Relaxed structures from a DFT study of the 180° domain wall on (11-20) in wurtzite Al0.750In0.250N

They can include metastable forms and reference structures, such as a clean host or a free molecule. Learned potentials proposed many of the starting structures, and made any amorphous part.

The alloy with the wall at one place (90 Al, 30 In and 120 N atoms), relaxed in r2SCAN+rVV10:
240
Lattice="10.3399 0 0 0 11.1057 0 -0.0705 2.7796 24.1282" pbc="T T T"
N 0.467 10.327 0.729
N 2.785 3.079 0.79
N 0.316 4.887 0.808
N 2.92 8.622 0.828
Al 10.25 8.553 0.817
Al 2.366 10.427 0.809
In 7.596 10.475 0.834
In 4.982 3.149 0.865
N 8.064 3.062 0.853
Al 10.05 3.109 0.885
Al 2.244 4.88 0.886
Al 7.53 4.862 0.862
N 5.622 5.132 0.89
Al 4.813 8.59 0.865
N 8.378 8.587 0.978
N 5.394 10.345 0.978
N 0.488 7.528 2.292
N 2.881 0.346 2.362
In 10.217 0.352 2.421
Al 2.314 2.2 2.397
N 8.237 5.612 2.435
Al 4.835 5.819 2.408
Al 10.12 5.762 2.41
Al 2.373 7.637 2.366
N 5.274 7.659 2.428
Al 4.81 11.382 2.425
N 8.131 0.498 2.475
N 5.58 2.003 2.547
Al 7.491 2.208 2.473
N 0.43 2.392 2.468
N 2.917 5.774 2.458
In 7.401 7.551 2.484
N 5.622 4.766 3.779
N 2.908 8.68 3.901
Al 4.912 3.016 3.994
N 2.969 3.054 3.996
Al 2.259 4.832 4.014
Al 7.535 4.835 4.011
Al 4.813 8.644 3.978
In 10.144 8.59 4.027
Al 2.407 10.54 4.006
N 5.257 10.476 4.009
N 8.151 3.054 4.062
Al 10.078 3.104 4.077
N 0.338 4.924 4.065
In 7.389 10.522 4.104
N 8.059 8.55 4.199
N 0.531 10.574 4.241
N 5.606 7.738 5.434
In 4.925 5.743 5.518
N 3.009 11.526 5.52
Al 2.33 2.19 5.607
N 5.544 2.177 5.574
Al 7.499 2.198 5.639
N 2.803 5.568 5.649
N 8.066 5.789 5.618
Al 4.893 11.488 5.563
N 0.397 2.18 5.65
Al 10.007 5.762 5.675
In 2.26 7.609 5.656
Al 7.508 7.64 5.694
Al 10.069 11.473 5.69
N 8.19 11.555 5.754
N 0.15 7.557 5.855
N 5.676 10.626 7.026
Al 4.909 3.039 7.159
N 8.161 3.095 7.168
Al 10.055 3.051 7.226
N 5.656 4.753 7.207
Al 7.541 4.878 7.224
In 4.999 8.651 7.238
In 2.218 10.504 7.219
Al 7.571 10.538 7.209
N 2.937 3.028 7.266
Al 2.207 4.82 7.271
N 0.292 4.863 7.263
N 8.021 8.622 7.29
Al 9.948 8.591 7.321
N 0.096 10.445 7.253
N 2.893 8.516 7.444
N 5.668 2.244 8.652
Al 7.551 2.211 8.723
N 8.126 11.503 8.73
N 0.294 2.131 8.807
Al 2.189 2.171 8.849
In 4.852 5.834 8.831
N 8.115 5.843 8.781
Al 10.037 5.832 8.827
In 4.878 11.422 8.826
Al 10.023 11.405 8.842
N 2.689 5.79 8.865
Al 2.197 7.644 8.929
Al 7.528 7.647 8.871
N 0.292 7.672 8.867
N 2.758 11.506 9.007
N 5.65 7.79 9.055
N 8.191 3.174 10.221
In 4.779 3.049 10.383
Al 10.071 3.074 10.394
N 0.227 4.926 10.441
Al 7.578 4.947 10.4
N 8.201 8.393 10.444
N 0.314 10.424 10.384
In 7.454 10.376 10.403
N 2.632 3.09 10.457
Al 2.116 4.915 10.463
N 5.714 4.913 10.511
N 2.869 8.575 10.482
Al 4.819 8.62 10.523
Al 10.074 8.565 10.452
Al 2.237 10.44 10.466
N 5.328 10.389 10.609
N 5.421 1.885 12.013
N 0.25 2.145 12.046
In 7.515 2.195 11.965
N 2.683 5.818 12.044
Al 10.011 5.837 12.046
N 0.338 7.63 12.006
Al 7.484 7.625 12.011
N 2.807 11.39 12.029
N 8.306 11.39 12.012
Al 10.134 11.362 11.976
Al 2.165 2.12 12.062
N 8.09 5.809 12.064
In 4.818 5.933 12.106
Al 2.217 7.669 12.053
N 5.577 7.907 12.098
Al 4.719 11.303 12.121
N 0.362 10.315 13.429
N 8.229 8.496 13.465
Al 10.122 8.551 13.548
N 2.7 3.061 13.611
Al 9.987 3.137 13.631
N 0.243 4.925 13.62
Al 2.159 4.852 13.605
N 2.861 8.599 13.592
Al 4.795 8.666 13.634
Al 2.263 10.412 13.557
In 7.496 10.43 13.646
In 4.9 3.039 13.652
N 8.065 3.178 13.746
Al 7.477 4.93 13.666
N 5.596 4.955 13.746
N 5.295 10.482 13.736
N 4.865 7.538 15.145
N 2.39 11.483 15.094
Al 2.919 7.569 15.233
Al 2.903 2.147 15.277
N 10.018 2.315 15.337
Al 0.42 5.844 15.305
N 2.346 5.786 15.258
N -0.001 7.68 15.261
In 0.233 11.411 15.254
Al 8.125 2.227 15.386
N 7.478 5.706 15.406
Al 5.562 5.818 15.364
In 8.175 7.643 15.373
Al 5.542 11.467 15.355
N 4.843 2.079 15.533
N 7.518 11.529 15.482
N 2.23 3.173 16.704
Al 2.954 4.922 16.837
In 2.882 10.405 16.835
N 4.975 10.512 16.803
Al 0.35 3.142 16.867
Al 5.587 3.144 16.896
N 7.516 3.131 16.93
N 4.89 4.916 16.886
Al 8.155 4.911 16.935
N 10.08 4.962 16.871
N 2.312 8.357 16.857
Al 0.417 8.522 16.914
In 5.542 8.523 16.883
N 10.114 10.339 17.047
Al 8.202 10.514 16.959
N 7.659 8.717 17.125
N 7.699 11.548 18.404
In 2.924 2.234 18.48
Al 8.186 2.236 18.479
N 10.132 2.161 18.462
N 5.035 2.417 18.5
N 2.313 5.732 18.502
Al 5.529 5.748 18.498
Al 0.385 5.785 18.471
N 7.482 5.84 18.49
N 4.755 7.443 18.517
Al 2.881 7.566 18.483
N 10.153 7.622 18.522
Al 0.369 11.406 18.534
In 5.577 11.498 18.54
Al 8.236 7.616 18.551
N 2.243 11.354 18.616
N 9.982 4.816 19.923
N 2.302 8.639 19.959
Al 0.331 3.056 20.079
Al 5.588 3.123 20.104
N 7.522 3.094 20.07
Al 2.991 4.882 20.109
N 4.959 4.923 20.126
Al 8.095 4.908 20.062
N 7.684 8.425 20.137
In 5.559 8.544 20.117
Al 0.403 8.627 20.083
N -0.021 10.488 20.146
Al 2.872 10.459 20.131
In 8.207 10.477 20.127
N 2.214 3.161 20.247
N 4.771 10.495 20.228
N 4.776 13.17 21.465
Al 8.148 13.319 21.643
N 2.407 5.675 21.692
In 0.313 5.786 21.703
Al 5.619 5.821 21.706
N 7.582 5.804 21.706
Al 8.191 7.623 21.747
N 10.102 7.852 21.728
Al 0.468 11.418 21.724
N 2.361 11.405 21.738
Al 5.425 11.424 21.712
N 7.312 11.625 21.687
Al 2.896 13.245 21.677
N 10.089 13.228 21.68
In 2.978 7.687 21.765
N 5.08 7.594 21.93
N 7.561 3.162 23.121
N 4.817 4.978 23.139
In 5.387 3.008 23.23
In 8.114 10.454 23.241
Al 0.404 3.02 23.269
N 2.374 3.052 23.276
Al 2.929 4.867 23.278
Al 8.146 4.892 23.307
N 7.524 8.455 23.281
Al 0.406 8.686 23.314
Al 5.613 8.678 23.33
N -0.05 10.487 23.261
Al 2.94 10.478 23.304
N 4.928 10.469 23.298
N 10.05 4.763 23.48
N 2.308 8.734 23.469
